Relaxed structures: Pnma MoGe2(100) on I-4 BPO4(100)

2 cells of MoGe2(100) on 2 of BPO4(100), with [010] along [001]; the film is strained by +0.7% and −3.7% in the plane and +1.6% along its normal. The learned potential PET-MAD placed the film on the substrate, for up to three pairs of terminations. DFT then relaxed up to 6 Å on each side of the interface, with the rest of the substrate held and the rest of the film rigid, and the same atoms of each slab alone.

The interface (18 B, 32 Ge, 16 Mo, 72 O and 18 P atoms), relaxed in r2SCAN+rVV10:
156
Lattice="0 6.6485 0 -8.6168 0 0 0 0 48" pbc="T T F"
O -5.845 2.576 7.421
O -1.537 2.576 7.421
O -7.691 0.884 8.026
O -3.383 0.884 8.026
P -6.456 1.774 8.456
P -2.148 1.774 8.456
B -8.53 0.277 8.914
B -4.221 0.277 8.914
O -5.503 0.647 9.116
O -1.195 0.647 9.116
O -8.027 5.855 9.644
O -3.719 5.855 9.644
O -7.061 2.471 9.722
O -2.752 2.471 9.722
O -5.431 4.144 10.133
O -1.123 4.144 10.133
B -6.468 3.299 10.727
B -2.16 3.299 10.727
P -4.329 4.974 10.77
P -0.021 4.974 10.77
O -7.503 4.141 11.355
O -3.195 4.141 11.355
O -5.842 2.506 11.802
O -1.534 2.506 11.802
O -4.93 5.829 11.885
O -0.622 5.829 11.885
O -7.58 0.816 12.301
O -3.272 0.816 12.301
B -4.309 0 12.928
B -0.001 0 12.928
P -6.462 1.666 12.919
P -2.154 1.666 12.919
O -5.35 0.819 13.546
O -1.042 0.819 13.546
O -7.082 2.505 14.039
O -2.773 2.505 14.039
O -7.997 5.829 13.968
O -3.689 5.829 13.968
O -5.421 4.143 14.461
O -1.113 4.143 14.461
B -6.463 3.324 15.08
B -2.154 3.324 15.08
P -4.308 4.986 15.08
P 0 4.986 15.08
O -7.504 4.143 15.7
O -3.196 4.143 15.7
O -5.843 2.505 16.122
O -1.535 2.505 16.122
O -4.928 5.829 16.193
O -0.619 5.829 16.193
O -7.575 0.819 16.615
O -3.267 0.819 16.615
B -4.308 0 17.235
B 0 0 17.235
P -6.463 1.662 17.235
P -2.154 1.662 17.235
O -5.35 0.819 17.854
O -1.042 0.819 17.854
O -7.082 2.505 18.347
O -2.773 2.505 18.347
O -7.997 5.829 18.276
O -3.689 5.829 18.276
O -5.421 4.143 18.77
O -1.113 4.143 18.77
B -6.463 3.324 19.389
B -2.154 3.324 19.389
P -4.308 4.986 19.389
P 0 4.986 19.389
O -7.504 4.143 20.008
O -3.196 4.143 20.008
O -5.843 2.505 20.43
O -1.535 2.505 20.43
O -4.928 5.829 20.502
O -0.619 5.829 20.502
O -7.575 0.819 20.924
O -3.267 0.819 20.924
B -4.308 0.001 21.538
B 0.001 0.004 21.54
P -6.464 1.665 21.548
P -2.156 1.666 21.544
O -5.345 0.817 22.167
O -1.04 0.82 22.169
O -2.784 2.534 22.632
O -7.98 5.847 22.589
O -3.683 5.83 22.579
O -7.094 2.507 22.657
O -5.415 4.132 23.09
O -1.105 4.173 23.085
B -6.454 3.291 23.725
B -2.138 3.316 23.695
P -8.581 4.979 23.696
P -4.283 4.961 23.684
O -7.485 4.137 24.328
O -3.171 4.143 24.317
O -5.847 2.45 24.708
O -1.525 2.457 24.657
O -4.898 5.824 24.823
O -0.56 5.848 24.839
O -3.079 0.599 25.26
O -7.38 0.624 25.375
B -4.359 0.24 25.53
B -0.049 0.262 25.576
P -2.16 1.757 25.898
P -6.413 1.759 25.993
O -5.168 0.892 26.405
O -0.917 0.93 26.389
O -2.829 2.595 26.871
O -6.986 2.593 27.029
Ge -0.455 5.542 29.079
Ge -0.578 2.219 29.204
Ge -4.202 5.57 29.317
Ge -4.144 2.194 29.418
Mo -6.62 2.223 30.249
Mo -2.322 0.529 30.263
Mo -2.325 3.903 30.255
Mo -6.608 5.547 30.279
Ge -8.455 0.542 30.928
Ge -8.46 3.9 30.929
Ge -4.887 3.898 31.347
Ge -4.896 0.543 31.352
Ge -2.654 2.22 32.197
Ge -2.653 5.54 32.21
Ge -7.694 2.221 32.667
Ge -7.693 5.545 32.676
Mo -0.938 0.555 33.401
Mo -5.245 2.221 33.413
Mo -0.939 3.879 33.401
Mo -5.247 5.545 33.415
Ge -3.402 0.559 34.124
Ge -3.403 3.878 34.124
Ge -6.926 0.567 34.617
Ge -6.926 3.891 34.617
Ge -0.597 2.207 35.408
Ge -0.597 5.531 35.408
Ge -4.144 2.218 35.856
Ge -4.144 5.542 35.856
Mo -2.297 0.553 36.565
Mo -6.598 2.219 36.602
Mo -2.297 3.878 36.565
Mo -6.598 5.543 36.602
Ge -8.454 0.553 37.338
Ge -8.454 3.877 37.338
Ge -4.888 0.556 37.833
Ge -4.888 3.88 37.833
Ge -2.642 2.216 38.615
Ge -2.642 5.54 38.615
Ge -7.685 2.217 39.063
Ge -7.685 5.541 39.063
Mo -0.941 0.553 39.685
Mo -0.941 3.878 39.685
Mo -5.232 2.216 39.779
Mo -5.232 5.541 39.779
Ge -3.365 0.551 40.578
Ge -3.365 3.875 40.578
Ge -7.11 0.557 40.882
Ge -7.11 3.881 40.882

The slab of I-4 BPO4(100) alone (18 B, 72 O and 18 P atoms), relaxed in r2SCAN+rVV10:
108
Lattice="0 6.6485 0 -8.6168 0 0 0 0 33.6" pbc="T T F"
O -5.845 2.576 6.986
O -1.537 2.576 6.986
O -7.691 0.884 7.591
O -3.383 0.884 7.591
P -6.456 1.774 8.021
P -2.148 1.774 8.021
B -8.53 0.277 8.479
B -4.221 0.277 8.479
O -5.503 0.647 8.681
O -1.195 0.647 8.681
O -8.027 5.855 9.209
O -3.719 5.855 9.209
O -7.061 2.471 9.287
O -2.752 2.471 9.287
O -5.431 4.144 9.698
O -1.123 4.144 9.698
B -6.468 3.299 10.292
B -2.16 3.299 10.292
P -4.329 4.974 10.335
P -0.021 4.974 10.335
O -7.503 4.141 10.92
O -3.195 4.141 10.92
O -5.842 2.506 11.367
O -1.534 2.506 11.367
O -4.93 5.829 11.45
O -0.622 5.829 11.45
O -7.58 0.816 11.866
O -3.272 0.816 11.866
B -4.309 0 12.493
B -0.001 0 12.493
P -6.462 1.666 12.483
P -2.154 1.666 12.483
O -5.35 0.819 13.11
O -1.042 0.819 13.11
O -7.997 5.829 13.533
O -3.689 5.829 13.533
O -7.082 2.505 13.604
O -2.773 2.505 13.604
O -5.421 4.143 14.026
O -1.113 4.143 14.026
B -6.463 3.324 14.645
B -2.154 3.324 14.645
P -4.308 4.986 14.645
P 0 4.986 14.645
O -7.504 4.143 15.265
O -3.196 4.143 15.265
O -5.843 2.505 15.687
O -1.535 2.505 15.687
O -4.928 5.829 15.758
O -0.619 5.829 15.758
O -7.575 0.819 16.18
O -3.267 0.819 16.18
B -4.308 0 16.799
B 0 0 16.799
P -6.463 1.662 16.799
P -2.154 1.662 16.799
O -5.35 0.819 17.419
O -1.042 0.819 17.419
O -7.997 5.829 17.841
O -3.689 5.829 17.841
O -7.082 2.505 17.912
O -2.773 2.505 17.912
O -5.421 4.143 18.334
O -1.113 4.143 18.334
B -6.463 3.324 18.954
B -2.154 3.324 18.954
P -4.308 4.986 18.954
P 0 4.986 18.954
O -7.504 4.143 19.573
O -3.196 4.143 19.573
O -5.843 2.505 19.995
O -1.535 2.505 19.995
O -4.928 5.829 20.066
O -0.619 5.829 20.066
O -7.575 0.819 20.489
O -3.267 0.819 20.489
B -4.309 0.002 21.105
B 0 0.002 21.105
P -6.465 1.667 21.116
P -2.156 1.667 21.116
O -5.346 0.818 21.733
O -1.038 0.818 21.733
O -7.993 5.832 22.149
O -3.684 5.832 22.149
O -7.088 2.511 22.227
O -2.779 2.511 22.228
O -5.421 4.142 22.674
O -1.112 4.142 22.674
B -6.458 3.299 23.305
B -2.15 3.299 23.306
P -8.596 4.974 23.263
P -4.287 4.974 23.263
O -7.495 4.145 23.902
O -3.186 4.145 23.902
O -5.861 2.465 24.3
O -1.552 2.465 24.301
O -4.899 5.852 24.391
O -0.59 5.853 24.391
O -7.41 0.629 24.899
O -3.102 0.63 24.9
B -4.385 0.27 25.124
B -0.077 0.27 25.124
P -6.465 1.762 25.565
P -2.156 1.762 25.566
O -5.224 0.89 26.001
O -0.915 0.89 26.001
O -7.09 2.564 26.591
O -2.781 2.564 26.591

The strained slab of Pnma MoGe2(100) alone (32 Ge and 16 Mo atoms), relaxed in r2SCAN+rVV10:
48
Lattice="0 6.6485 0 -8.6168 0 0 0 0 25.6" pbc="T T F"
Ge -0.455 2.207 6.89
Ge -0.455 5.531 6.89
Ge -4.16 2.205 7.145
Ge -4.16 5.529 7.145
Mo -2.294 0.544 8.045
Mo -2.294 3.868 8.045
Mo -6.586 2.207 8.085
Mo -6.586 5.531 8.085
Ge -8.447 0.545 8.719
Ge -8.447 3.869 8.719
Ge -4.846 0.544 9.141
Ge -4.846 3.869 9.141
Ge -2.631 2.205 9.99
Ge -2.631 5.53 9.99
Ge -7.68 2.207 10.467
Ge -7.68 5.532 10.467
Mo -0.924 0.542 11.198
Mo -5.228 2.208 11.212
Mo -0.924 3.866 11.198
Mo -5.228 5.532 11.212
Ge -3.385 0.544 11.917
Ge -3.385 3.868 11.917
Ge -6.91 0.553 12.411
Ge -6.91 3.878 12.411
Ge -0.581 2.194 13.202
Ge -0.581 5.518 13.202
Ge -4.128 2.205 13.65
Ge -4.128 5.529 13.65
Mo -2.281 0.54 14.359
Mo -6.582 2.205 14.396
Mo -2.281 3.865 14.359
Mo -6.582 5.53 14.396
Ge -8.438 0.54 15.132
Ge -8.438 3.864 15.132
Ge -4.872 0.543 15.627
Ge -4.872 3.867 15.627
Ge -2.626 2.203 16.409
Ge -2.626 5.527 16.409
Ge -7.669 2.204 16.857
Ge -7.669 5.528 16.857
Mo -0.925 0.54 17.479
Mo -0.925 3.865 17.479
Mo -5.216 2.203 17.573
Mo -5.216 5.527 17.573
Ge -3.348 0.538 18.372
Ge -3.348 3.862 18.372
Ge -7.094 0.544 18.676
Ge -7.094 3.868 18.676
